Relaxed structures: W(110) on MgF2(100) (rutile structure)

The metal film is strained to fit the substrate, and the learned potential PET-MAD placed it. DFT then relaxed the substrate's upper half and the film's two nearest planes, with the rest of the film rigid.

The interface (32 F, 16 Mg and 32 W atoms), relaxed in r2SCAN+rVV10:
80
Lattice="-4.6043 3.0382 0 -4.6043 -9.1146 0 0 0 28.598" pbc="T T F"
F -7.582 -6.079 5.5
F -7.582 -3.041 5.5
F -2.977 -3.041 5.5
F -2.977 -0.003 5.5
Mg -6.971 -4.56 6.459
Mg -2.367 -4.56 6.459
Mg -2.367 -1.522 6.459
Mg -2.367 1.516 6.459
F -5.902 -6.078 7.314
F -5.902 -3.04 7.314
F -5.902 -0.002 7.314
F -1.298 -0.002 7.314
F -8.266 -4.559 7.907
F -3.661 -4.559 7.907
F -3.661 -1.52 7.907
F -3.661 1.518 7.907
Mg -4.603 -6.077 8.783
Mg -4.603 -3.039 8.783
Mg -4.603 -0.001 8.783
Mg -4.603 3.037 8.783
F -5.513 -7.596 9.692
F -5.513 -4.557 9.692
F -5.513 -1.519 9.692
F -0.908 -1.519 9.692
F -7.84 -6.076 10.228
F -3.228 -6.083 10.225
F -3.226 -3.039 10.226
F -3.231 0.01 10.217
Mg -6.909 -7.586 11.124
Mg -6.9 -4.565 11.11
Mg -6.873 -1.528 11.085
Mg -2.276 -1.505 11.104
F -5.912 -6.064 11.928
F -5.909 -3.052 11.928
F -1.323 0.025 11.928
F -5.953 -0.013 11.972
F -3.617 -1.485 12.545
F -8.213 -4.579 12.625
F -3.55 -4.596 12.583
F -3.667 1.533 12.619
Mg -4.533 -3.06 13.318
Mg -4.599 -6.092 13.402
Mg -4.661 0.021 13.453
Mg -0.085 0.012 13.466
F -5.726 -7.521 14.116
F -1.218 -1.452 14.133
F -5.506 -4.54 14.163
F -5.429 -1.614 14.239
W -5.742 -7.382 16.328
W -5.206 -4.679 16.366
W -4.639 -1.991 16.426
W -1.702 -0.933 16.352
W -8.024 -5.835 16.497
W -2.344 -3.555 16.488
W -7.515 -3.179 16.494
W -3.967 0.645 16.526
W -4.311 -6.769 18.608
W -6.595 -5.265 18.625
W -3.741 -4.107 18.615
W -6.026 -2.604 18.631
W -3.153 -1.457 18.619
W -0.283 -0.311 18.613
W -5.464 0.064 18.634
W -2.563 1.191 18.62
W -5.745 -7.345 20.871
W -8.047 -5.826 20.871
W -5.17 -4.686 20.871
W -2.292 -3.547 20.871
W -7.472 -3.167 20.871
W -4.594 -2.028 20.871
W -1.717 -0.889 20.871
W -4.019 0.63 20.871
W -4.306 -6.775 23.106
W -6.609 -5.256 23.106
W -3.731 -4.117 23.106
W -6.033 -2.598 23.106
W -3.155 -1.458 23.106
W -0.278 -0.319 23.106
W -5.457 0.061 23.106
W -2.58 1.2 23.106

The substrate's slab alone (32 F and 16 Mg atoms), relaxed in r2SCAN+rVV10:
48
Lattice="-4.6043 3.0382 0 -4.6043 -9.1146 0 0 0 28.598" pbc="T T F"
F -7.582 -6.079 5.5
F -7.582 -3.041 5.5
F -2.977 -3.041 5.5
F -2.977 -0.003 5.5
Mg -6.971 -4.56 6.459
Mg -2.367 -4.56 6.459
Mg -2.367 -1.522 6.459
Mg -2.367 1.516 6.459
F -5.902 -6.078 7.314
F -5.902 -3.04 7.314
F -5.902 -0.002 7.314
F -1.298 -0.002 7.314
F -8.266 -4.559 7.907
F -3.661 -4.559 7.907
F -3.661 -1.52 7.907
F -3.661 1.518 7.907
Mg -4.603 -6.077 8.783
Mg -4.603 -3.039 8.783
Mg -4.603 -0.001 8.783
Mg -4.603 3.037 8.783
F -5.513 -7.596 9.692
F -5.513 -4.557 9.692
F -5.513 -1.519 9.692
F -0.908 -1.519 9.692
F -7.815 -6.076 10.178
F -3.211 -6.076 10.178
F -3.211 -3.038 10.178
F -3.211 0 10.178
Mg -6.905 -4.558 11.086
Mg -6.905 -1.52 11.086
Mg -2.301 -1.52 11.086
Mg -2.301 1.518 11.086
F -5.964 -6.078 11.963
F -5.964 -3.04 11.963
F -5.964 -0.001 11.963
F -1.36 -0.001 11.963
F -8.205 -4.56 12.555
F -3.601 -4.56 12.555
F -3.601 -1.522 12.555
F -3.601 1.517 12.555
Mg -4.669 -6.08 13.409
Mg -4.669 -3.042 13.409
Mg -4.669 -0.004 13.409
Mg -0.064 -0.004 13.409
F -5.275 -7.599 14.371
F -5.275 -4.561 14.371
F -5.275 -1.523 14.371
F -5.275 1.515 14.371

The strained film alone (32 W atoms), relaxed in r2SCAN+rVV10:
32
Lattice="-4.6043 3.0382 0 -4.6043 -9.1146 0 0 0 28.598" pbc="T T F"
W -5.292 -6.896 16.626
W -7.594 -5.377 16.626
W -4.716 -4.237 16.626
W -1.838 -3.098 16.626
W -7.018 -2.718 16.626
W -4.14 -1.579 16.626
W -1.263 -0.439 16.626
W -3.565 1.08 16.626
W -6.728 -7.465 18.793
W -3.85 -6.325 18.793
W -9.03 -5.945 18.793
W -6.152 -4.806 18.793
W -3.275 -3.667 18.793
W -5.577 -2.148 18.793
W -2.699 -1.008 18.793
W -5.001 0.511 18.793
W -5.289 -6.895 21.048
W -7.591 -5.376 21.048
W -4.713 -4.236 21.048
W -1.835 -3.097 21.048
W -7.015 -2.717 21.048
W -4.138 -1.578 21.048
W -1.26 -0.439 21.048
W -3.562 1.08 21.048
W -6.727 -7.464 23.283
W -3.85 -6.325 23.283
W -9.03 -5.945 23.283
W -6.152 -4.806 23.283
W -3.274 -3.667 23.283
W -5.576 -2.148 23.283
W -2.699 -1.008 23.283
W -5.001 0.511 23.283
